Relaxed point defects in HgCdTe2 (P-4m2)

Each is one defect in a periodic cell, named by the atoms that it adds and removes. Nearby atoms may have rearranged, and its site needn't be the most stable one. Unless it was free, the lattice is the bulk crystal's, which may come from another functional.

One interstitial Cu atom (Cd12CuHg12Te24), relaxed in r2SCAN+rVV10 with the lattice free:
49
Lattice="9.2605 0 -0.0353 0 9.2824 0 13.816 -13.9237 19.497" pbc="T T T"
Hg 4.658 0.005 -0.014
Te 4.619 2.345 1.583
Te 9.234 2.345 1.62
Te 4.619 6.949 1.583
Te 9.234 6.948 1.62
Cu 10.087 0.005 2.56
Cd 2.352 2.406 3.244
Cd 6.899 2.351 3.232
Cd 2.352 6.887 3.244
Cd 6.899 6.942 3.232
Te 6.913 0.005 4.796
Te 11.574 0.005 4.781
Te 6.938 4.647 4.854
Te 11.503 4.647 4.877
Hg 9.246 0.005 6.416
Hg 4.624 4.647 6.445
Hg 9.203 -4.636 6.582
Hg 4.781 0.005 6.624
Te 9.189 -2.276 8.107
Te 13.808 -2.347 8.091
Te 9.189 2.286 8.107
Te 13.808 2.357 8.091
Cd 11.499 -2.297 9.731
Cd 16.131 -2.306 9.705
Cd 11.499 2.308 9.731
Cd 16.131 2.317 9.705
Te 11.527 -4.636 11.305
Te 16.179 -4.636 11.296
Te 11.541 0.005 11.347
Te 16.149 0.005 11.323
Hg 13.861 -4.636 12.917
Hg 13.86 -9.277 12.993
Hg 9.241 -4.636 12.971
Hg 9.223 0.005 12.973
Te 13.831 -6.937 14.587
Te 18.479 -6.949 14.563
Te 13.831 -2.334 14.587
Te 18.479 -2.323 14.563
Cd 11.527 -6.95 16.219
Cd 16.16 -6.932 16.164
Cd 11.527 -2.321 16.219
Cd 16.16 -2.34 16.164
Te 16.25 -9.277 17.742
Te 20.828 -9.277 17.788
Te 16.177 -4.636 17.818
Te 20.776 -4.636 17.825
Hg 13.968 -9.277 19.358
Hg 18.536 -9.277 19.423
Hg 13.856 -4.636 19.408

One interstitial Mg atom (Cd16Hg16MgTe32), relaxed in r2SCAN+rVV10 with the lattice free:
65
Lattice="-9.2828 -9.2828 0 -9.2828 9.2828 0 27.8483 0 -13.0998" pbc="T T T"
Hg 13.902 -4.617 -13.051
Hg 18.557 -0.007 -13.051
Hg 23.185 -0.007 -13.051
Hg 18.557 4.666 -13.051
Te 13.899 -6.953 -11.458
Te 18.528 -2.358 -11.455
Te 9.245 -2.266 -11.455
Te 13.931 -2.266 -11.455
Te 9.228 2.33 -11.51
Te 13.948 2.33 -11.51
Te 18.56 2.33 -11.458
Te 13.931 6.925 -11.455
Cd 11.588 2.33 -10.014
Cd 11.588 -2.394 -9.919
Cd 6.943 2.33 -9.864
Cd 16.233 2.33 -9.864
Cd 11.588 7.053 -9.919
Cd 11.588 -6.953 -9.832
Cd 6.947 -2.312 -9.811
Cd 16.229 -2.312 -9.811
Te 6.994 -4.648 -8.23
Te 11.588 -4.628 -8.209
Te 2.305 0.004 -8.209
Te 6.899 0.025 -8.23
Te 11.588 0.047 -8.217
Te 16.277 0.025 -8.23
Te 6.899 4.634 -8.23
Te 11.588 4.612 -8.217
Hg 9.281 -4.646 -6.557
Hg 4.745 -4.513 -6.557
Hg 9.148 -0.11 -6.557
Hg -0.002 0.022 -6.557
Hg 4.613 0.022 -6.557
Mg 11.588 2.33 -6.557
Hg 4.613 4.637 -6.557
Hg 9.148 4.77 -6.557
Hg 4.745 9.173 -6.557
Te 0.023 -6.953 -4.897
Te -4.673 -2.359 -4.885
Te 0 -2.265 -4.885
Te 4.61 -2.265 -4.885
Te -4.695 2.33 -4.897
Te -0.02 2.33 -4.905
Te 4.631 2.33 -4.905
Te 0 6.924 -4.885
Cd -6.978 -2.316 -3.251
Cd -2.336 -2.312 -3.303
Cd 2.305 -2.308 -3.251
Cd 2.305 2.33 -3.282
Cd -2.336 6.971 -3.303
Cd -2.418 -6.953 -3.195
Cd -2.254 2.33 -3.195
Cd -6.978 2.33 -3.1
Te -6.978 -4.642 -1.657
Te -2.29 -4.61 -1.659
Te -11.573 -0.013 -1.659
Te -2.382 -0.013 -1.659
Te 2.305 0.018 -1.657
Te -2.382 4.673 -1.659
Te -6.978 -0.031 -1.605
Te -6.978 4.69 -1.605
Hg -9.314 -4.639 -0.063
Hg -4.641 -4.639 -0.063
Hg -13.924 0.015 -0.063
Hg -0.031 0.015 -0.063

One interstitial Al atom (AlCd16Hg16Te32), relaxed in r2SCAN+rVV10 with the lattice free:
65
Lattice="-9.283 -9.283 0 -9.283 9.283 0 27.849 0 -13.0893" pbc="T T T"
Hg 13.979 4.633 -13.087
Hg 18.586 4.633 -13.065
Hg 23.193 4.633 -13.087
Te 13.913 -6.982 -11.478
Te 13.913 -2.318 -11.478
Te 13.977 2.301 -11.478
Te 13.977 6.965 -11.478
Te 9.303 -2.328 -11.433
Te 18.586 -2.349 -11.431
Te 9.303 2.332 -11.431
Te 18.586 2.31 -11.433
Cd 11.619 -6.966 -9.822
Cd 6.988 -2.335 -9.822
Cd 11.619 -2.335 -9.822
Cd 16.17 -2.234 -9.822
Cd 6.887 2.216 -9.822
Cd 11.72 2.216 -9.822
Cd 16.271 2.317 -9.822
Al 9.303 4.633 -9.822
Cd 11.72 7.049 -9.822
Te 6.981 -4.65 -8.211
Te 11.625 -4.65 -8.211
Te 2.352 0.023 -8.166
Te 6.971 -0.041 -8.166
Te 11.635 -0.041 -8.166
Te 16.254 0.023 -8.166
Te 7.002 4.633 -8.213
Te 11.604 4.633 -8.213
Hg 9.303 -4.65 -6.579
Hg 0.02 0.025 -6.557
Hg 9.303 -0.043 -6.557
Hg 4.711 -4.65 -6.518
Hg -4.621 -0.009 -6.502
Hg 4.662 -0.009 -6.502
Hg 4.613 4.633 -6.518
Hg 0.02 -4.65 -6.33
Te 0.02 -7.037 -4.871
Te -4.61 -2.328 -4.89
Te 0.02 -2.264 -4.871
Te 4.65 -2.328 -4.89
Te -4.633 2.31 -4.89
Te 0.02 2.33 -4.911
Te 4.673 2.31 -4.89
Te 0.02 6.935 -4.911
Cd -2.308 -6.971 -3.253
Cd -6.943 -2.322 -3.301
Cd -2.308 -2.33 -3.253
Cd 2.349 -2.33 -3.253
Cd -6.934 2.312 -3.253
Cd -2.3 2.304 -3.301
Cd 2.34 2.304 -3.301
Cd -2.3 6.961 -3.301
Te -6.876 -4.65 -1.684
Te -11.585 -0.02 -1.665
Te -6.94 -0.02 -1.665
Te -2.302 0.002 -1.665
Te 2.343 0.002 -1.665
Te -2.366 4.633 -1.684
Te -2.282 -4.65 -1.644
Te -6.961 4.633 -1.644
Hg -9.263 -4.65 -0.225
Hg -13.904 -0.009 -0.053
Hg -4.621 -0.009 -0.053
Hg 0.02 -0.058 -0.037
Hg -9.263 0.04 -0.037

One interstitial Zn atom (Cd16Hg16Te32Zn), relaxed in r2SCAN+rVV10 with the lattice free:
65
Lattice="-9.2614 -9.2614 0 -9.2614 9.2614 0 27.7842 0 -13.074" pbc="T T T"
Hg 18.525 0 -13.055
Te 13.874 -6.939 -11.457
Te 13.915 -2.322 -11.457
Te 13.915 2.322 -11.457
Te 13.874 6.94 -11.457
Te 9.264 -2.292 -11.438
Te 18.525 -2.316 -11.433
Te 9.264 2.292 -11.438
Te 18.525 2.316 -11.433
Cd 11.572 -6.953 -9.815
Cd 6.89 -2.373 -9.815
Cd 11.637 -2.373 -9.815
Cd 16.217 -2.308 -9.815
Zn 9.264 0 -9.815
Cd 16.217 2.308 -9.815
Cd 6.89 2.373 -9.815
Cd 11.637 2.373 -9.815
Cd 11.572 6.953 -9.815
Te 6.942 -4.651 -8.173
Te 11.586 -4.651 -8.173
Te 2.319 0 -8.197
Te 6.972 0 -8.192
Te 11.556 0 -8.192
Te 16.209 0 -8.197
Te 6.942 4.651 -8.173
Te 11.586 4.651 -8.173
Hg 0.002 -4.595 -6.554
Hg 0.002 0 -6.575
Hg 0.002 4.595 -6.554
Hg 4.633 -4.631 -6.517
Hg -4.611 0 -6.53
Hg 4.616 0 -6.53
Hg 4.633 4.631 -6.517
Hg 9.264 0 -6.372
Te 0.002 -6.892 -4.88
Te -4.632 -2.321 -4.895
Te 0.002 -2.297 -4.903
Te 4.637 -2.321 -4.895
Te -4.632 2.321 -4.895
Te 0.002 2.297 -4.903
Te 4.637 2.321 -4.895
Te 0.002 6.892 -4.88
Cd -2.324 -6.944 -3.264
Cd -6.933 -2.317 -3.264
Cd -2.315 -2.326 -3.292
Cd 2.32 -2.326 -3.292
Cd -6.933 2.317 -3.264
Cd -2.315 2.326 -3.292
Cd 2.32 2.326 -3.292
Cd -2.324 6.944 -3.264
Te -6.938 -4.635 -1.661
Te -2.318 -4.626 -1.661
Te -11.556 0 -1.653
Te -6.962 0 -1.653
Te -2.367 0 -1.675
Te 2.371 0 -1.675
Te -6.938 4.635 -1.661
Te -2.318 4.627 -1.661
Hg 0.002 0 -0.183
Hg -9.259 -4.613 -0.026
Hg -4.628 -4.631 -0.039
Hg -13.854 0 -0.002
Hg -4.664 0 -0.002
Hg -9.259 4.613 -0.026
Hg -4.628 4.631 -0.039

One interstitial S atom (Cd16Hg16STe32), relaxed in r2SCAN+rVV10 with the lattice free:
65
Lattice="-9.1398 -9.155 0.0031 -9.2379 9.2535 0.0063 -27.5592 0.1456 -13.1463" pbc="T T T"
Hg -32.055 4.745 -12.884
Hg -36.298 9.077 -12.924
Hg -32.059 -4.396 -12.832
Hg -36.647 0.04 -12.756
Te -28.284 2.254 -12.414
Te -36.725 -2.448 -11.591
Te -32.224 -6.824 -11.479
Te -27.5 -2.435 -11.467
Te -32.141 -1.96 -11.499
Te -36.802 2.539 -11.497
Te -32.148 7.171 -11.475
Te -32.088 2.409 -11.372
S -27.56 3.269 -10.326
Cd -29.891 -6.705 -9.869
Cd -34.481 -2.169 -9.896
Cd -29.836 -2.081 -9.89
Cd -34.483 2.536 -9.884
Cd -29.802 7.069 -9.882
Cd -25.202 -2.228 -9.828
Cd -25.244 2.484 -9.657
Cd -29.929 2.602 -9.469
Te -20.516 0.141 -8.257
Te -34.603 0.186 -8.294
Te -25.117 -4.486 -8.157
Te -29.893 -4.395 -8.236
Te -29.731 0.145 -8.161
Te -25.357 0.087 -8.212
Te -25.093 4.838 -8.088
Te -30.06 4.973 -7.998
Hg -32.215 0.14 -6.892
Hg -22.914 0.087 -6.862
Hg -27.526 -4.447 -6.751
Hg -27.552 4.822 -6.796
Hg -18.331 0.131 -6.348
Hg -27.51 0.18 -6.299
Hg -22.843 4.756 -6.28
Hg -23.028 -4.426 -6.155
Te -13.756 -2.065 -4.957
Te -13.791 2.233 -4.961
Te -23.013 2.306 -4.982
Te -18.333 -6.654 -4.928
Te -18.352 -2.254 -4.891
Te -22.983 -1.979 -4.868
Te -18.405 2.52 -4.899
Te -18.387 6.93 -4.892
Cd -16.037 -6.785 -3.289
Cd -16.031 -2.277 -3.307
Cd -20.664 -2.14 -3.279
Cd -11.475 -2.032 -3.328
Cd -20.763 2.401 -3.31
Cd -11.509 2.399 -3.303
Cd -16.073 2.455 -3.313
Cd -16.126 7.146 -3.215
Te -11.687 -4.426 -1.833
Te -15.953 0.078 -1.75
Te -20.473 0.146 -1.653
Te -15.859 4.765 -1.708
Te -15.892 -4.517 -1.609
Te -11.252 0.157 -1.598
Te -11.623 4.695 -1.648
Te -6.936 0.141 -1.547
Hg -9.155 -4.658 -0.698
Hg -9.194 4.496 -0.299
Hg -13.625 0.045 -0.173
Hg -4.461 0.137 -0.22
